Relaxed structures: Fm-3m KF(100) on Fm-3m PbTe(100)

8 cells of KF(100) on 5 of PbTe(100), with [010] along [01-3]; the film is strained by −2.5% and −2.5% in the plane and +1.1% along its normal. The learned potential PET-MAD placed the film on the substrate, for up to three pairs of terminations. DFT then relaxed up to 6 Å on each side of the interface, with the rest of the substrate held and the rest of the film rigid, and the same atoms of each slab alone.

The interface (56 F, 56 K, 35 Pb and 35 Te atoms), relaxed in r2SCAN+rVV10:
182
Lattice="4.6017 9.2034 0 -9.2034 4.6017 0 0 0 53.76" pbc="T T F"
Te -2.306 2.303 7.405
Te -6.907 6.905 7.405
Te -2.306 6.905 7.405
Te 2.296 6.905 7.405
Te -2.306 11.506 7.405
Pb -0.006 0.011 7.555
Pb -4.607 4.613 7.555
Pb -0.006 4.613 7.555
Pb -4.607 9.214 7.555
Pb -0.006 9.214 7.555
Pb -2.298 2.302 10.527
Pb -6.9 6.903 10.527
Pb -2.298 6.903 10.527
Pb 2.304 6.903 10.527
Pb -2.298 11.505 10.527
Te -4.602 4.597 10.627
Te 0 4.597 10.627
Te -4.602 9.199 10.627
Te 0 9.199 10.627
Te -4.602 13.801 10.627
Pb 0 0 13.92
Te -2.301 2.301 13.92
Pb -4.602 4.602 13.92
Pb 0 4.602 13.92
Te -6.902 6.902 13.92
Te -2.301 6.902 13.92
Te 2.301 6.902 13.92
Pb -4.602 9.203 13.92
Pb 0 9.203 13.92
Te -2.301 11.504 13.92
Te 0 0 17.174
Pb -2.301 2.301 17.174
Te -4.602 4.602 17.174
Te 0 4.602 17.174
Pb -6.902 6.902 17.174
Pb -2.301 6.902 17.174
Pb 2.301 6.902 17.174
Te -4.602 9.203 17.174
Te 0 9.203 17.174
Pb -2.301 11.504 17.174
Pb 0 0 20.428
Te -2.301 2.301 20.428
Pb -4.602 4.602 20.428
Pb 0 4.602 20.428
Te -6.902 6.902 20.428
Te -2.301 6.902 20.428
Te 2.301 6.902 20.428
Pb -4.602 9.203 20.428
Pb 0 9.203 20.428
Te -2.301 11.504 20.428
Te -9.201 4.601 23.692
Te -4.606 4.594 23.692
Te 0 4.593 23.728
Pb -2.239 6.9 23.728
Pb 2.241 6.896 23.727
Te -4.602 9.198 23.696
Te -0.001 9.203 23.726
Pb -2.3 2.297 23.796
Pb -6.928 6.933 23.79
Pb -2.274 11.465 23.789
Pb -0.036 0.059 26.719
Pb -4.563 4.528 26.719
Pb -4.599 9.196 26.736
Te -2.341 6.884 26.869
Te 2.339 6.909 26.869
Te -2.303 2.295 26.965
Te -6.897 6.891 26.964
Te -2.31 11.504 26.963
Pb 0.104 4.691 27.075
Pb -0.096 9.096 27.074
F 0.453 5.063 29.573
F -0.435 8.72 29.568
K -1.752 6.378 30.229
K 1.773 7.408 30.231
K -6.356 8.569 30.218
K -2.826 9.817 30.221
K -0.637 2.768 30.265
K -5.204 5.235 30.335
K 0.657 11.015 30.262
K -3.976 13.153 30.33
F -2.862 4.114 30.443
F -4.017 7.543 30.42
F 2.883 9.671 30.44
F -5.166 10.845 30.419
F -7.538 6.302 30.526
F -1.644 12.085 30.524
F -1.659 6.361 32.925
F 1.687 7.42 32.927
F -0.583 2.879 32.988
K -2.874 4.038 33.008
K 0.573 5.13 33.021
F -5.158 5.195 33.036
K -7.483 6.296 33.048
K -4.025 7.489 32.993
F -6.36 8.625 32.973
K -0.545 8.649 33.031
K 2.904 9.741 33.006
F -2.817 9.758 32.973
K -5.148 10.892 32.994
F 0.609 10.901 32.987
K -1.694 12.087 33.047
F -4.018 13.187 33.034
K -0.56 2.863 35.673
F -2.861 4.013 35.673
K -5.162 5.164 35.673
F 0.59 5.164 35.673
F -7.463 6.314 35.673
K -1.71 6.314 35.673
F -4.011 7.465 35.673
K 1.741 7.465 35.673
K -6.312 8.615 35.673
F -0.56 8.615 35.673
K -2.861 9.765 35.673
F 2.891 9.765 35.673
F -5.162 10.916 35.673
K 0.59 10.916 35.673
F -1.71 12.066 35.673
K -4.011 13.217 35.673
F -0.56 2.863 38.34
K -2.861 4.013 38.34
F -5.162 5.164 38.34
K 0.59 5.164 38.34
K -7.463 6.314 38.34
F -1.71 6.314 38.34
K -4.011 7.465 38.34
F 1.741 7.465 38.34
F -6.312 8.615 38.34
K -0.56 8.615 38.34
F -2.861 9.765 38.34
K 2.891 9.765 38.34
K -5.162 10.916 38.34
F 0.59 10.916 38.34
K -1.71 12.066 38.34
F -4.011 13.217 38.34
K -0.56 2.863 41.007
F -2.861 4.013 41.007
K -5.162 5.164 41.007
F 0.59 5.164 41.007
F -7.463 6.314 41.007
K -1.71 6.314 41.007
F -4.011 7.465 41.007
K 1.741 7.465 41.007
K -6.312 8.615 41.007
F -0.56 8.615 41.007
K -2.861 9.765 41.007
F 2.891 9.765 41.007
F -5.162 10.916 41.007
K 0.59 10.916 41.007
F -1.71 12.066 41.007
K -4.011 13.217 41.007
F -0.554 2.87 43.686
K -2.852 4.021 43.677
F -5.156 5.171 43.686
K 0.599 5.171 43.677
K -7.454 6.322 43.677
F -1.705 6.322 43.686
K -4.003 7.472 43.677
F 1.747 7.472 43.686
F -6.306 8.622 43.686
K -0.551 8.623 43.677
F -2.855 9.773 43.686
K 2.9 9.773 43.677
K -5.153 10.924 43.677
F 0.596 10.923 43.686
K -1.702 12.074 43.677
F -4.006 13.224 43.686
K -0.56 2.864 46.349
F -2.861 4.014 46.326
K -5.162 5.164 46.349
F 0.59 5.165 46.326
F -7.463 6.315 46.326
K -1.71 6.315 46.349
F -4.012 7.465 46.326
K 1.741 7.465 46.349
K -6.312 8.616 46.349
F -0.561 8.616 46.326
K -2.861 9.766 46.349
F 2.891 9.766 46.326
F -5.162 10.917 46.326
K 0.591 10.917 46.349
F -1.711 12.067 46.326
K -4.011 13.217 46.349

The strained slab of Fm-3m KF(100) alone (56 F and 56 K atoms), relaxed in r2SCAN+rVV10:
112
Lattice="4.6017 9.2034 0 -9.2034 4.6017 0 0 0 30.24" pbc="T T F"
K -0.566 2.864 7.113
F -2.865 4.017 7.13
K -5.166 5.164 7.114
F 0.586 5.167 7.134
F -7.465 6.318 7.131
K -1.714 6.32 7.106
F -4.016 7.467 7.132
K 1.737 7.468 7.11
K -6.318 8.618 7.108
F -0.563 8.621 7.132
K -2.868 9.766 7.107
F 2.886 9.768 7.132
F -5.166 10.921 7.127
K 0.587 10.919 7.108
F -1.716 12.069 7.132
K -4.014 13.221 7.106
F -0.563 2.865 9.783
K -2.859 4.016 9.79
F -5.16 5.169 9.782
K 0.589 5.165 9.792
K -7.462 6.313 9.791
F -1.711 6.318 9.78
K -4.01 7.469 9.795
F 1.736 7.468 9.785
F -6.315 8.617 9.782
K -0.56 8.619 9.789
F -2.863 9.771 9.781
K 2.89 9.768 9.795
K -5.162 10.919 9.789
F 0.586 10.921 9.781
K -1.711 12.07 9.796
F -4.017 13.22 9.781
K -0.557 2.862 12.457
F -2.858 4.012 12.457
K -5.159 5.163 12.457
F 0.593 5.163 12.457
F -7.46 6.313 12.457
K -1.708 6.313 12.457
F -4.009 7.464 12.457
K 1.743 7.464 12.457
K -6.31 8.614 12.457
F -0.557 8.614 12.457
K -2.858 9.765 12.457
F 2.894 9.764 12.457
F -5.159 10.915 12.457
K 0.593 10.915 12.457
F -1.708 12.065 12.457
K -4.009 13.216 12.457
F -0.557 2.862 15.125
K -2.858 4.012 15.125
F -5.159 5.163 15.125
K 0.593 5.163 15.125
K -7.46 6.313 15.125
F -1.708 6.313 15.125
K -4.009 7.464 15.125
F 1.743 7.464 15.125
F -6.31 8.614 15.125
K -0.557 8.614 15.125
F -2.858 9.765 15.125
K 2.894 9.764 15.125
K -5.159 10.915 15.125
F 0.593 10.915 15.125
K -1.708 12.065 15.125
F -4.009 13.216 15.125
K -0.557 2.862 17.792
F -2.858 4.012 17.792
K -5.159 5.163 17.792
F 0.593 5.163 17.792
F -7.46 6.313 17.792
K -1.708 6.313 17.792
F -4.009 7.464 17.792
K 1.743 7.464 17.792
K -6.31 8.614 17.792
F -0.557 8.614 17.792
K -2.858 9.765 17.792
F 2.894 9.764 17.792
F -5.159 10.915 17.792
K 0.593 10.915 17.792
F -1.708 12.065 17.792
K -4.009 13.216 17.792
F -0.552 2.869 20.471
K -2.85 4.02 20.461
F -5.153 5.17 20.471
K 0.602 5.17 20.461
K -7.451 6.321 20.461
F -1.702 6.32 20.471
K -4 7.471 20.461
F 1.749 7.471 20.471
F -6.304 8.621 20.471
K -0.549 8.622 20.461
F -2.853 9.772 20.471
K 2.902 9.772 20.461
K -5.15 10.922 20.461
F 0.599 10.922 20.471
K -1.699 12.073 20.461
F -4.003 13.223 20.471
K -0.557 2.863 23.134
F -2.859 4.013 23.111
K -5.159 5.163 23.134
F 0.592 5.163 23.111
F -7.461 6.314 23.111
K -1.708 6.314 23.134
F -4.009 7.464 23.111
K 1.744 7.464 23.134
K -6.309 8.615 23.134
F -0.558 8.615 23.111
K -2.858 9.765 23.134
F 2.893 9.765 23.111
F -5.16 10.916 23.111
K 0.593 10.916 23.134
F -1.708 12.066 23.111
K -4.008 13.216 23.134
